Relaxed structures from a DFT study of an adlayer of PF3 on Ru(0001)

They can include metastable forms and reference structures, such as a clean host or a free molecule. Learned potentials proposed many of the starting structures, and made any amorphous part.

A slab (F3PRu64), relaxed in rev-vdW-DF2 with the first 32 atoms held:
68
Lattice="10.8425 0 0 -5.4212 9.3898 0 0 0 22.5" pbc="T T F"
Ru 0 1.565 6
Ru 2.711 1.565 6
Ru 5.421 1.565 6
Ru 8.132 1.565 6
Ru -1.355 3.912 6
Ru 1.355 3.912 6
Ru 4.066 3.912 6
Ru 6.777 3.912 6
Ru -2.711 6.26 6
Ru 0 6.26 6
Ru 2.711 6.26 6
Ru 5.421 6.26 6
Ru -4.066 8.607 6
Ru -1.355 8.607 6
Ru 1.355 8.607 6
Ru 4.066 8.607 6
Ru 1.355 0.783 8.138
Ru 4.066 0.783 8.138
Ru 6.777 0.783 8.138
Ru 9.487 0.783 8.138
Ru 0 3.13 8.138
Ru 2.711 3.13 8.138
Ru 5.421 3.13 8.138
Ru 8.132 3.13 8.138
Ru -1.355 5.477 8.138
Ru 1.355 5.477 8.138
Ru 4.066 5.477 8.138
Ru 6.777 5.477 8.138
Ru -2.711 7.825 8.138
Ru 0 7.825 8.138
Ru 2.711 7.825 8.138
Ru 5.421 7.825 8.138
Ru 0.013 1.563 10.255
Ru 2.717 1.559 10.276
Ru 5.428 1.559 10.278
Ru 8.132 1.566 10.255
Ru -1.349 3.902 10.264
Ru 1.362 3.909 10.277
Ru 4.073 3.908 10.272
Ru 6.785 3.909 10.277
Ru -2.701 6.256 10.268
Ru 0.005 6.257 10.268
Ru 2.717 6.257 10.276
Ru 5.429 6.257 10.277
Ru -4.064 8.607 10.265
Ru -1.349 8.601 10.268
Ru 1.368 8.606 10.264
Ru 4.072 8.597 10.255
Ru 1.379 0.782 12.33
Ru 4.065 0.775 12.33
Ru 6.76 0.783 12.329
Ru 0.017 3.145 12.33
Ru 2.714 3.127 12.334
Ru 5.426 3.128 12.333
Ru 8.125 3.145 12.33
Ru -1.353 5.472 12.331
Ru 1.355 5.481 12.328
Ru 4.069 5.476 12.334
Ru 6.785 5.477 12.33
Ru -2.71 7.825 12.33
Ru 0.006 7.826 12.331
Ru 2.704 7.803 12.331
Ru 5.432 7.805 12.329
Ru 9.49 0.781 12.442
P 9.492 0.78 14.642
F 8.123 0.805 15.439
F -0.643 1.954 15.437
F 4.735 8.971 15.436

A slab (F3PRu64), relaxed in rev-vdW-DF2 with the first 32 atoms held:
68
Lattice="10.8425 0 0 -5.4212 9.3898 0 0 0 22.5" pbc="T T F"
Ru 0 1.565 6
Ru 2.711 1.565 6
Ru 5.421 1.565 6
Ru 8.132 1.565 6
Ru -1.355 3.912 6
Ru 1.355 3.912 6
Ru 4.066 3.912 6
Ru 6.777 3.912 6
Ru -2.711 6.26 6
Ru 0 6.26 6
Ru 2.711 6.26 6
Ru 5.421 6.26 6
Ru -4.066 8.607 6
Ru -1.355 8.607 6
Ru 1.355 8.607 6
Ru 4.066 8.607 6
Ru 1.355 0.783 8.138
Ru 4.066 0.783 8.138
Ru 6.777 0.783 8.138
Ru 9.487 0.783 8.138
Ru 0 3.13 8.138
Ru 2.711 3.13 8.138
Ru 5.421 3.13 8.138
Ru 8.132 3.13 8.138
Ru -1.355 5.477 8.138
Ru 1.355 5.477 8.138
Ru 4.066 5.477 8.138
Ru 6.777 5.477 8.138
Ru -2.711 7.825 8.138
Ru 0 7.825 8.138
Ru 2.711 7.825 8.138
Ru 5.421 7.825 8.138
Ru 0.005 1.563 10.268
Ru 2.717 1.562 10.276
Ru 5.429 1.562 10.277
Ru 8.141 1.562 10.268
Ru -1.349 3.906 10.268
Ru 1.368 3.911 10.263
Ru 4.072 3.902 10.255
Ru 6.779 3.912 10.265
Ru -2.705 6.254 10.277
Ru 0.007 6.254 10.278
Ru 2.711 6.261 10.255
Ru 5.434 6.258 10.255
Ru -4.06 8.604 10.277
Ru -1.348 8.603 10.272
Ru 1.364 8.604 10.277
Ru 4.072 8.598 10.263
Ru 1.355 0.786 12.328
Ru 4.07 0.782 12.335
Ru 6.785 0.782 12.33
Ru 9.489 0.777 12.331
Ru 0.006 3.131 12.331
Ru 2.705 3.107 12.331
Ru 5.432 3.109 12.329
Ru 8.132 3.13 12.33
Ru -1.356 5.47 12.33
Ru 1.339 5.478 12.329
Ru 6.8 5.478 12.33
Ru -2.708 7.822 12.335
Ru 0.004 7.822 12.333
Ru 2.703 7.839 12.33
Ru 5.439 7.84 12.33
Ru 4.069 5.476 12.442
P 4.071 5.476 14.641
F 4.888 4.375 15.434
F 2.711 5.318 15.439
F 4.617 6.732 15.436

A slab (F6P2Ru64), relaxed in rev-vdW-DF2 with the first 32 atoms held:
72
Lattice="10.8425 0 0 -5.4212 9.3898 0 0 0 22.5" pbc="T T F"
Ru 0 1.565 6
Ru 2.711 1.565 6
Ru 5.421 1.565 6
Ru 8.132 1.565 6
Ru -1.355 3.912 6
Ru 1.355 3.912 6
Ru 4.066 3.912 6
Ru 6.777 3.912 6
Ru -2.711 6.26 6
Ru 0 6.26 6
Ru 2.711 6.26 6
Ru 5.421 6.26 6
Ru -4.066 8.607 6
Ru -1.355 8.607 6
Ru 1.355 8.607 6
Ru 4.066 8.607 6
Ru 1.355 0.783 8.138
Ru 4.066 0.783 8.138
Ru 6.777 0.783 8.138
Ru 9.487 0.783 8.138
Ru 0 3.13 8.138
Ru 2.711 3.13 8.138
Ru 5.421 3.13 8.138
Ru 8.132 3.13 8.138
Ru -1.355 5.477 8.138
Ru 1.355 5.477 8.138
Ru 4.066 5.477 8.138
Ru 6.777 5.477 8.138
Ru -2.711 7.825 8.138
Ru 0 7.825 8.138
Ru 2.711 7.825 8.138
Ru 5.421 7.825 8.138
Ru 0.007 1.561 10.284
Ru 2.718 1.561 10.276
Ru 5.417 1.566 10.254
Ru 8.142 1.566 10.262
Ru -1.349 3.903 10.261
Ru 1.356 3.912 10.268
Ru 4.074 3.908 10.276
Ru 6.789 3.906 10.258
Ru -2.715 6.261 10.254
Ru 0.01 6.261 10.262
Ru 2.718 6.256 10.284
Ru 5.429 6.256 10.276
Ru -4.058 8.603 10.276
Ru -1.343 8.601 10.258
Ru 1.361 8.598 10.261
Ru 4.066 8.606 10.268
Ru 1.361 0.783 12.329
Ru 4.05 0.777 12.328
Ru 9.508 0.784 12.33
Ru 0.01 3.111 12.331
Ru 2.71 3.13 12.33
Ru 5.417 3.145 12.328
Ru 8.138 3.126 12.328
Ru 1.376 5.479 12.33
Ru 4.071 5.478 12.329
Ru 6.761 5.471 12.328
Ru -2.715 7.84 12.328
Ru 0.006 7.821 12.328
Ru 2.72 7.806 12.331
Ru 5.421 7.825 12.33
Ru 6.772 0.783 12.438
Ru -1.36 5.478 12.438
P 6.771 0.773 14.64
P -1.361 5.465 14.64
F 8.141 0.784 15.433
F 6.071 1.947 15.439
F -1.989 4.24 15.425
F 0.008 5.524 15.434
F -2.102 6.612 15.441
F 0.678 8.962 15.426

A slab (F6P2Ru64), relaxed in rev-vdW-DF2 with the first 32 atoms held:
72
Lattice="10.8425 0 0 -5.4212 9.3898 0 0 0 22.5" pbc="T T F"
Ru 0 1.565 6
Ru 2.711 1.565 6
Ru 5.421 1.565 6
Ru 8.132 1.565 6
Ru -1.355 3.912 6
Ru 1.355 3.912 6
Ru 4.066 3.912 6
Ru 6.777 3.912 6
Ru -2.711 6.26 6
Ru 0 6.26 6
Ru 2.711 6.26 6
Ru 5.421 6.26 6
Ru -4.066 8.607 6
Ru -1.355 8.607 6
Ru 1.355 8.607 6
Ru 4.066 8.607 6
Ru 1.355 0.783 8.138
Ru 4.066 0.783 8.138
Ru 6.777 0.783 8.138
Ru 9.487 0.783 8.138
Ru 0 3.13 8.138
Ru 2.711 3.13 8.138
Ru 5.421 3.13 8.138
Ru 8.132 3.13 8.138
Ru -1.355 5.477 8.138
Ru 1.355 5.477 8.138
Ru 4.066 5.477 8.138
Ru 6.777 5.477 8.138
Ru -2.711 7.825 8.138
Ru 0 7.825 8.138
Ru 2.711 7.825 8.138
Ru 5.421 7.825 8.138
Ru -1.348 8.591 10.248
Ru 0.008 1.559 10.285
Ru 2.712 1.565 10.254
Ru 5.431 1.567 10.254
Ru 8.138 1.56 10.284
Ru -1.349 3.901 10.256
Ru 1.359 3.913 10.275
Ru 4.073 3.901 10.263
Ru 6.788 3.912 10.272
Ru -2.71 6.263 10.264
Ru 0.013 6.261 10.263
Ru 2.719 6.256 10.275
Ru 5.425 6.254 10.276
Ru -4.052 8.608 10.271
Ru 1.357 8.606 10.273
Ru 4.074 8.601 10.271
Ru 1.345 0.781 12.328
Ru 6.795 0.786 12.325
Ru 9.492 0.777 12.333
Ru 0.013 3.11 12.329
Ru 2.698 3.144 12.327
Ru 5.442 3.147 12.33
Ru 8.126 3.109 12.333
Ru 1.38 5.481 12.327
Ru 4.065 5.467 12.329
Ru 6.758 5.477 12.326
Ru -2.727 7.819 12.327
Ru 0.027 7.822 12.327
Ru 2.711 7.824 12.332
Ru 5.429 7.825 12.331
Ru 4.068 0.778 12.443
Ru -1.352 5.476 12.444
P 4.05 0.797 14.643
P -1.336 5.47 14.644
F 5.391 0.558 15.45
F 3.581 2.094 15.421
F -0.784 4.213 15.433
F -2.689 5.629 15.45
F -0.508 6.57 15.429
F -2.268 9.15 15.436

A slab (F6P2Ru64), relaxed in rev-vdW-DF2 with the first 32 atoms held:
72
Lattice="10.8425 0 0 -5.4212 9.3898 0 0 0 22.5" pbc="T T F"
Ru 0 1.565 6
Ru 2.711 1.565 6
Ru 5.421 1.565 6
Ru 8.132 1.565 6
Ru -1.355 3.912 6
Ru 1.355 3.912 6
Ru 4.066 3.912 6
Ru 6.777 3.912 6
Ru -2.711 6.26 6
Ru 0 6.26 6
Ru 2.711 6.26 6
Ru 5.421 6.26 6
Ru -4.066 8.607 6
Ru -1.355 8.607 6
Ru 1.355 8.607 6
Ru 4.066 8.607 6
Ru 1.355 0.783 8.138
Ru 4.066 0.783 8.138
Ru 6.777 0.783 8.138
Ru 9.487 0.783 8.138
Ru 0 3.13 8.138
Ru 2.711 3.13 8.138
Ru 5.421 3.13 8.138
Ru 8.132 3.13 8.138
Ru -1.355 5.477 8.138
Ru 1.355 5.477 8.138
Ru 4.066 5.477 8.138
Ru 6.777 5.477 8.138
Ru -2.711 7.825 8.138
Ru 0 7.825 8.138
Ru 2.711 7.825 8.138
Ru 5.421 7.825 8.138
Ru -1.348 8.591 10.249
Ru 0.008 1.559 10.285
Ru 2.712 1.565 10.254
Ru 5.431 1.567 10.254
Ru 8.138 1.56 10.284
Ru -1.349 3.901 10.256
Ru 1.359 3.913 10.275
Ru 4.073 3.901 10.263
Ru 6.788 3.912 10.272
Ru -2.71 6.263 10.264
Ru 0.013 6.262 10.263
Ru 2.719 6.256 10.275
Ru 5.425 6.254 10.276
Ru -4.052 8.608 10.271
Ru 1.356 8.606 10.273
Ru 4.074 8.602 10.272
Ru 1.344 0.781 12.328
Ru 6.795 0.786 12.325
Ru 9.493 0.777 12.333
Ru 0.013 3.11 12.329
Ru 2.698 3.144 12.327
Ru 5.442 3.148 12.33
Ru 8.126 3.109 12.333
Ru 1.379 5.481 12.327
Ru 4.065 5.467 12.329
Ru 6.758 5.477 12.326
Ru -2.727 7.819 12.327
Ru 0.027 7.822 12.327
Ru 2.711 7.824 12.332
Ru 5.429 7.825 12.331
Ru 4.068 0.778 12.443
Ru -1.352 5.476 12.444
P 4.05 0.801 14.643
P -1.337 5.465 14.645
F 5.404 0.651 15.45
F 3.5 2.068 15.418
F -0.851 4.178 15.431
F -2.68 5.691 15.45
F -0.455 6.518 15.434
F -2.199 9.101 15.44

A slab (F6P2Ru64), relaxed in rev-vdW-DF2 with the first 32 atoms held:
72
Lattice="10.8425 0 0 -5.4212 9.3898 0 0 0 22.5" pbc="T T F"
Ru 0 1.565 6
Ru 2.711 1.565 6
Ru 5.421 1.565 6
Ru 8.132 1.565 6
Ru -1.355 3.912 6
Ru 1.355 3.912 6
Ru 4.066 3.912 6
Ru 6.777 3.912 6
Ru -2.711 6.26 6
Ru 0 6.26 6
Ru 2.711 6.26 6
Ru 5.421 6.26 6
Ru -4.066 8.607 6
Ru -1.355 8.607 6
Ru 1.355 8.607 6
Ru 4.066 8.607 6
Ru 1.355 0.783 8.138
Ru 4.066 0.783 8.138
Ru 6.777 0.783 8.138
Ru 9.487 0.783 8.138
Ru 0 3.13 8.138
Ru 2.711 3.13 8.138
Ru 5.421 3.13 8.138
Ru 8.132 3.13 8.138
Ru -1.355 5.477 8.138
Ru 1.355 5.477 8.138
Ru 4.066 5.477 8.138
Ru 6.777 5.477 8.138
Ru -2.711 7.825 8.138
Ru 0 7.825 8.138
Ru 2.711 7.825 8.138
Ru 5.421 7.825 8.138
Ru 0.001 1.565 10.268
Ru 2.718 1.561 10.276
Ru 5.433 1.558 10.258
Ru 8.136 1.555 10.262
Ru -1.344 3.912 10.261
Ru 1.363 3.908 10.284
Ru 4.074 3.907 10.277
Ru 6.773 3.916 10.254
Ru -2.699 6.253 10.258
Ru 0.004 6.25 10.262
Ru 2.711 6.26 10.269
Ru 5.429 6.256 10.276
Ru -4.058 8.602 10.276
Ru -1.359 8.611 10.254
Ru 1.367 8.607 10.261
Ru 4.073 8.603 10.284
Ru 1.355 0.783 12.33
Ru 4.064 0.799 12.328
Ru 6.783 0.779 12.328
Ru 9.496 0.763 12.33
Ru 0.021 3.132 12.331
Ru 2.713 3.125 12.329
Ru 5.406 3.127 12.328
Ru -1.349 5.474 12.327
Ru 1.365 5.459 12.33
Ru 4.066 5.477 12.331
Ru 6.773 5.493 12.328
Ru -2.726 7.821 12.327
Ru 2.732 7.826 12.331
Ru 5.424 7.82 12.329
Ru 8.13 3.133 12.437
Ru -0.003 7.828 12.437
P 8.134 3.137 14.64
P 0.006 7.833 14.639
F 8.934 2.025 15.433
F 6.772 3.005 15.436
F -2.139 4.387 15.429
F 0.559 6.58 15.433
F -1.352 7.988 15.439
F 0.823 8.94 15.426

A slab (F9P3Ru64), relaxed in rev-vdW-DF2 with the first 32 atoms held:
76
Lattice="10.8425 0 0 -5.4212 9.3898 0 0 0 22.5" pbc="T T F"
Ru 0 1.565 6
Ru 2.711 1.565 6
Ru 5.421 1.565 6
Ru 8.132 1.565 6
Ru -1.355 3.912 6
Ru 1.355 3.912 6
Ru 4.066 3.912 6
Ru 6.777 3.912 6
Ru -2.711 6.26 6
Ru 0 6.26 6
Ru 2.711 6.26 6
Ru 5.421 6.26 6
Ru -4.066 8.607 6
Ru -1.355 8.607 6
Ru 1.355 8.607 6
Ru 4.066 8.607 6
Ru 1.355 0.783 8.138
Ru 4.066 0.783 8.138
Ru 6.777 0.783 8.138
Ru 9.487 0.783 8.138
Ru 0 3.13 8.138
Ru 2.711 3.13 8.138
Ru 5.421 3.13 8.138
Ru 8.132 3.13 8.138
Ru -1.355 5.477 8.138
Ru 1.355 5.477 8.138
Ru 4.066 5.477 8.138
Ru 6.777 5.477 8.138
Ru -2.711 7.825 8.138
Ru 0 7.825 8.138
Ru 2.711 7.825 8.138
Ru 5.421 7.825 8.138
Ru 0.008 1.562 10.283
Ru 2.724 1.558 10.262
Ru 5.43 1.556 10.269
Ru 8.134 1.556 10.263
Ru -1.348 3.908 10.281
Ru 1.362 3.908 10.283
Ru 4.064 3.915 10.26
Ru 6.789 3.916 10.262
Ru -2.703 6.247 10.261
Ru 2.722 6.248 10.263
Ru 0.006 6.263 10.263
Ru 5.428 6.255 10.253
Ru -4.07 8.605 10.261
Ru -1.344 8.606 10.269
Ru 1.356 8.606 10.267
Ru 4.08 8.608 10.263
Ru 1.351 0.795 12.329
Ru 4.074 0.778 12.327
Ru 6.775 0.779 12.327
Ru 9.498 0.799 12.329
Ru 0.002 3.129 12.328
Ru 2.697 3.125 12.329
Ru 8.15 3.126 12.328
Ru -1.342 5.463 12.329
Ru 1.349 5.46 12.328
Ru 4.071 5.477 12.324
Ru 6.779 5.476 12.325
Ru 0.004 7.827 12.327
Ru 5.424 7.82 12.323
Ru 5.422 3.134 12.435
Ru -2.712 7.82 12.435
Ru 2.717 7.824 12.435
P 5.412 3.131 14.64
P -2.71 7.811 14.64
P 2.718 7.826 14.641
F 4.744 1.928 15.424
F 6.778 3.154 15.437
F 4.7 4.304 15.431
F -3.382 6.612 15.427
F 2.044 6.634 15.433
F -1.337 7.822 15.429
F 4.091 7.84 15.431
F -3.406 8.987 15.437
F 2.024 9.009 15.431

A slab (F9P3Ru64), relaxed in rev-vdW-DF2 with the first 32 atoms held:
76
Lattice="10.8425 0 0 -5.4212 9.3898 0 0 0 22.5" pbc="T T F"
Ru 0 1.565 6
Ru 2.711 1.565 6
Ru 5.421 1.565 6
Ru 8.132 1.565 6
Ru -1.355 3.912 6
Ru 1.355 3.912 6
Ru 4.066 3.912 6
Ru 6.777 3.912 6
Ru -2.711 6.26 6
Ru 0 6.26 6
Ru 2.711 6.26 6
Ru 5.421 6.26 6
Ru -4.066 8.607 6
Ru -1.355 8.607 6
Ru 1.355 8.607 6
Ru 4.066 8.607 6
Ru 1.355 0.783 8.138
Ru 4.066 0.783 8.138
Ru 6.777 0.783 8.138
Ru 9.487 0.783 8.138
Ru 0 3.13 8.138
Ru 2.711 3.13 8.138
Ru 5.421 3.13 8.138
Ru 8.132 3.13 8.138
Ru -1.355 5.477 8.138
Ru 1.355 5.477 8.138
Ru 4.066 5.477 8.138
Ru 6.777 5.477 8.138
Ru -2.711 7.825 8.138
Ru 0 7.825 8.138
Ru 2.711 7.825 8.138
Ru 5.421 7.825 8.138
Ru 4.059 8.612 10.249
Ru 0.01 1.557 10.268
Ru 2.717 1.553 10.271
Ru 5.414 1.568 10.251
Ru 8.146 1.562 10.263
Ru -1.349 3.909 10.283
Ru 1.351 3.917 10.255
Ru 4.08 3.911 10.271
Ru 6.784 3.901 10.279
Ru -2.71 6.26 10.266
Ru 0.006 6.256 10.283
Ru 2.722 6.254 10.267
Ru 5.427 6.252 10.261
Ru -4.054 8.604 10.26
Ru -1.343 8.608 10.28
Ru 1.367 8.596 10.264
Ru 1.362 0.775 12.325
Ru 4.056 0.763 12.328
Ru 9.505 0.803 12.324
Ru -0.016 3.125 12.328
Ru 5.43 3.148 12.327
Ru 8.146 3.144 12.327
Ru -1.361 5.478 12.328
Ru 1.354 5.495 12.329
Ru 4.072 5.477 12.325
Ru 6.783 5.452 12.328
Ru -2.686 7.831 12.329
Ru -0.004 7.805 12.329
Ru 2.7 7.803 12.325
Ru 6.777 0.783 12.44
Ru 2.709 3.132 12.438
Ru 5.418 7.828 12.436
P 6.81 0.837 14.641
P 2.676 3.123 14.642
P 5.441 7.787 14.64
F 8.196 0.845 15.408
F 3.118 1.824 15.43
F 6.158 2.054 15.417
F 1.318 3.37 15.418
F 3.558 4.16 15.449
F 6.35 6.737 15.4
F 4.105 7.504 15.441
F -4.947 9.068 15.45
F 0.705 9.069 15.474

A slab (F9P3Ru64), relaxed in rev-vdW-DF2 with the first 32 atoms held:
76
Lattice="10.8425 0 0 -5.4212 9.3898 0 0 0 22.5" pbc="T T F"
Ru 0 1.565 6
Ru 2.711 1.565 6
Ru 5.421 1.565 6
Ru 8.132 1.565 6
Ru -1.355 3.912 6
Ru 1.355 3.912 6
Ru 4.066 3.912 6
Ru 6.777 3.912 6
Ru -2.711 6.26 6
Ru 0 6.26 6
Ru 2.711 6.26 6
Ru 5.421 6.26 6
Ru -4.066 8.607 6
Ru -1.355 8.607 6
Ru 1.355 8.607 6
Ru 4.066 8.607 6
Ru 1.355 0.783 8.138
Ru 4.066 0.783 8.138
Ru 6.777 0.783 8.138
Ru 9.487 0.783 8.138
Ru 0 3.13 8.138
Ru 2.711 3.13 8.138
Ru 5.421 3.13 8.138
Ru 8.132 3.13 8.138
Ru -1.355 5.477 8.138
Ru 1.355 5.477 8.138
Ru 4.066 5.477 8.138
Ru 6.777 5.477 8.138
Ru -2.711 7.825 8.138
Ru 0 7.825 8.138
Ru 2.711 7.825 8.138
Ru 5.421 7.825 8.138
Ru 4.058 8.611 10.249
Ru 0.011 1.558 10.267
Ru 2.719 1.553 10.271
Ru 5.414 1.57 10.251
Ru 8.148 1.561 10.264
Ru -1.349 3.909 10.283
Ru 1.35 3.914 10.255
Ru 4.079 3.912 10.271
Ru 6.782 3.902 10.28
Ru -2.711 6.259 10.266
Ru 0.006 6.256 10.283
Ru 2.723 6.255 10.268
Ru 5.43 6.252 10.26
Ru -4.056 8.607 10.261
Ru -1.342 8.607 10.28
Ru 1.365 8.596 10.263
Ru 1.358 0.777 12.325
Ru 4.055 0.766 12.327
Ru 9.502 0.802 12.325
Ru -0.016 3.122 12.329
Ru 5.433 3.148 12.328
Ru 8.146 3.144 12.329
Ru -1.358 5.482 12.328
Ru 1.352 5.494 12.328
Ru 4.076 5.476 12.326
Ru 6.783 5.453 12.329
Ru -2.685 7.832 12.328
Ru -0.005 7.806 12.327
Ru 2.701 7.8 12.324
Ru 6.777 0.782 12.44
Ru 2.708 3.131 12.438
Ru 5.417 7.827 12.436
P 6.761 0.735 14.641
P 2.689 3.155 14.642
P 5.457 7.83 14.64
F 5.386 0.746 15.429
F 2.291 1.85 15.443
F 4.018 3.484 15.437
F 1.744 4.16 15.418
F 4.571 6.798 15.449
F -4.024 7.565 15.405
F 1.987 8.899 15.408
F 5.035 9.13 15.438
F 7.472 1.883 15.464

A slab (F9P3Ru64), relaxed in rev-vdW-DF2 with the first 32 atoms held:
76
Lattice="10.8425 0 0 -5.4212 9.3898 0 0 0 22.5" pbc="T T F"
Ru 0 1.565 6
Ru 2.711 1.565 6
Ru 5.421 1.565 6
Ru 8.132 1.565 6
Ru -1.355 3.912 6
Ru 1.355 3.912 6
Ru 4.066 3.912 6
Ru 6.777 3.912 6
Ru -2.711 6.26 6
Ru 0 6.26 6
Ru 2.711 6.26 6
Ru 5.421 6.26 6
Ru -4.066 8.607 6
Ru -1.355 8.607 6
Ru 1.355 8.607 6
Ru 4.066 8.607 6
Ru 1.355 0.783 8.138
Ru 4.066 0.783 8.138
Ru 6.777 0.783 8.138
Ru 9.487 0.783 8.138
Ru 0 3.13 8.138
Ru 2.711 3.13 8.138
Ru 5.421 3.13 8.138
Ru 8.132 3.13 8.138
Ru -1.355 5.477 8.138
Ru 1.355 5.477 8.138
Ru 4.066 5.477 8.138
Ru 6.777 5.477 8.138
Ru -2.711 7.825 8.138
Ru 0 7.825 8.138
Ru 2.711 7.825 8.138
Ru 5.421 7.825 8.138
Ru 0.016 1.561 10.263
Ru 2.708 1.566 10.26
Ru 5.433 1.562 10.269
Ru 8.133 1.565 10.267
Ru -1.355 3.906 10.263
Ru 1.363 3.909 10.283
Ru 4.078 3.904 10.262
Ru 6.783 3.903 10.269
Ru -2.696 6.26 10.261
Ru 0.007 6.256 10.281
Ru 2.717 6.255 10.283
Ru 5.421 6.265 10.261
Ru -4.058 8.604 10.253
Ru -1.352 8.595 10.262
Ru 1.364 8.61 10.263
Ru 4.073 8.595 10.263
Ru 1.358 0.778 12.323
Ru 6.779 0.785 12.327
Ru 0.012 3.144 12.328
Ru 2.708 3.144 12.329
Ru 5.43 3.126 12.327
Ru 8.132 3.126 12.327
Ru -1.336 5.474 12.329
Ru 1.357 5.476 12.328
Ru 4.053 5.474 12.329
Ru -2.708 7.823 12.325
Ru 0.012 7.811 12.328
Ru 2.703 7.807 12.329
Ru 5.427 7.825 12.323
Ru 4.063 0.78 12.435
Ru 9.492 0.778 12.435
Ru 6.78 5.482 12.435
P 4.063 0.792 14.64
P 9.487 0.779 14.64
P 6.79 5.484 14.64
F 2.694 0.84 15.433
F 8.114 0.815 15.429
F -0.64 1.947 15.432
F 4.786 1.965 15.421
F 7.496 4.307 15.429
F 5.423 5.465 15.437
F -3.379 6.683 15.426
F -0.708 8.98 15.437
F 4.718 8.962 15.434

A slab (F12P4Ru64), relaxed in rev-vdW-DF2 with the first 32 atoms held:
80
Lattice="10.8425 0 0 -5.4212 9.3898 0 0 0 22.5" pbc="T T F"
Ru 0 1.565 6
Ru 2.711 1.565 6
Ru 5.421 1.565 6
Ru 8.132 1.565 6
Ru -1.355 3.912 6
Ru 1.355 3.912 6
Ru 4.066 3.912 6
Ru 6.777 3.912 6
Ru -2.711 6.26 6
Ru 0 6.26 6
Ru 2.711 6.26 6
Ru 5.421 6.26 6
Ru -4.066 8.607 6
Ru -1.355 8.607 6
Ru 1.355 8.607 6
Ru 4.066 8.607 6
Ru 1.355 0.783 8.138
Ru 4.066 0.783 8.138
Ru 6.777 0.783 8.138
Ru 9.487 0.783 8.138
Ru 0 3.13 8.138
Ru 2.711 3.13 8.138
Ru 5.421 3.13 8.138
Ru 8.132 3.13 8.138
Ru -1.355 5.477 8.138
Ru 1.355 5.477 8.138
Ru 4.066 5.477 8.138
Ru 6.777 5.477 8.138
Ru -2.711 7.825 8.138
Ru 0 7.825 8.138
Ru 2.711 7.825 8.138
Ru 5.421 7.825 8.138
Ru 0.009 1.553 10.268
Ru 2.719 1.56 10.261
Ru 5.431 1.553 10.268
Ru 8.14 1.56 10.262
Ru -1.356 3.913 10.265
Ru 1.371 3.911 10.268
Ru 4.065 3.913 10.265
Ru 6.792 3.911 10.268
Ru -2.701 6.248 10.268
Ru 2.72 6.248 10.268
Ru 0.009 6.255 10.261
Ru 5.43 6.255 10.262
Ru -4.066 8.608 10.265
Ru -1.34 8.606 10.268
Ru 1.355 8.608 10.266
Ru 4.081 8.606 10.268
Ru 1.368 0.785 12.325
Ru 4.066 0.783 12.324
Ru 6.789 0.785 12.325
Ru 9.487 0.783 12.324
Ru 2.716 3.119 12.325
Ru 8.137 3.119 12.325
Ru -1.343 5.479 12.325
Ru 1.356 5.477 12.324
Ru 4.078 5.479 12.325
Ru 6.777 5.478 12.324
Ru 0.004 7.814 12.325
Ru 5.426 7.814 12.325
Ru 0.004 3.128 12.43
Ru 5.425 3.128 12.43
Ru -2.706 7.823 12.43
Ru 2.715 7.823 12.43
P 0.009 3.125 14.639
P 5.431 3.124 14.639
P -2.703 7.82 14.639
P 2.718 7.819 14.639
F 0.006 1.752 15.423
F 5.425 1.751 15.423
F -1.174 3.811 15.431
F 1.199 3.805 15.426
F 4.25 3.813 15.432
F 6.623 3.801 15.426
F -2.706 6.447 15.424
F 2.712 6.447 15.424
F -3.887 8.506 15.431
F -1.513 8.5 15.427
F 1.536 8.508 15.431
F 3.909 8.498 15.428

A slab (F12P4Ru64), relaxed in rev-vdW-DF2 with the first 32 atoms held:
80
Lattice="10.8425 0 0 -5.4212 9.3898 0 0 0 22.5" pbc="T T F"
Ru 0 1.565 6
Ru 2.711 1.565 6
Ru 5.421 1.565 6
Ru 8.132 1.565 6
Ru -1.355 3.912 6
Ru 1.355 3.912 6
Ru 4.066 3.912 6
Ru 6.777 3.912 6
Ru -2.711 6.26 6
Ru 0 6.26 6
Ru 2.711 6.26 6
Ru 5.421 6.26 6
Ru -4.066 8.607 6
Ru -1.355 8.607 6
Ru 1.355 8.607 6
Ru 4.066 8.607 6
Ru 1.355 0.783 8.138
Ru 4.066 0.783 8.138
Ru 6.777 0.783 8.138
Ru 9.487 0.783 8.138
Ru 0 3.13 8.138
Ru 2.711 3.13 8.138
Ru 5.421 3.13 8.138
Ru 8.132 3.13 8.138
Ru -1.355 5.477 8.138
Ru 1.355 5.477 8.138
Ru 4.066 5.477 8.138
Ru 6.777 5.477 8.138
Ru -2.711 7.825 8.138
Ru 0 7.825 8.138
Ru 2.711 7.825 8.138
Ru 5.421 7.825 8.138
Ru 0.012 1.559 10.275
Ru 2.72 1.556 10.269
Ru 5.412 1.572 10.251
Ru 8.145 1.561 10.269
Ru -1.349 3.902 10.269
Ru 1.345 3.917 10.251
Ru 4.078 3.912 10.269
Ru 6.787 3.905 10.275
Ru -2.72 6.267 10.251
Ru 0.013 6.256 10.269
Ru 2.722 6.254 10.275
Ru 5.431 6.251 10.269
Ru -4.053 8.607 10.269
Ru -1.345 8.6 10.275
Ru 1.362 8.597 10.269
Ru 4.056 8.612 10.251
Ru 1.362 0.784 12.324
Ru 4.052 0.763 12.325
Ru 9.498 0.804 12.324
Ru -0.01 3.104 12.325
Ru 8.134 3.124 12.324
Ru 5.439 3.151 12.325
Ru 1.366 5.499 12.324
Ru 4.072 5.479 12.324
Ru 6.763 5.457 12.324
Ru -2.693 7.847 12.325
Ru 0.002 7.819 12.324
Ru 2.701 7.798 12.325
Ru 6.77 0.781 12.436
Ru 2.708 3.136 12.436
Ru -1.362 5.476 12.436
Ru 5.419 7.831 12.436
P 6.714 0.67 14.638
P 2.77 3.248 14.638
P -1.425 5.369 14.638
P 5.481 7.934 14.638
F 5.326 0.658 15.398
F 4.165 3.314 15.383
F -0.779 4.129 15.383
F 2.102 4.472 15.389
F -2.817 5.333 15.391
F -3.966 8.003 15.383
F 1.919 8.807 15.377
F 4.806 9.149 15.396
F 7.414 1.791 15.504
F 2.125 2.096 15.507
F -0.75 6.505 15.504
F 4.844 6.773 15.501
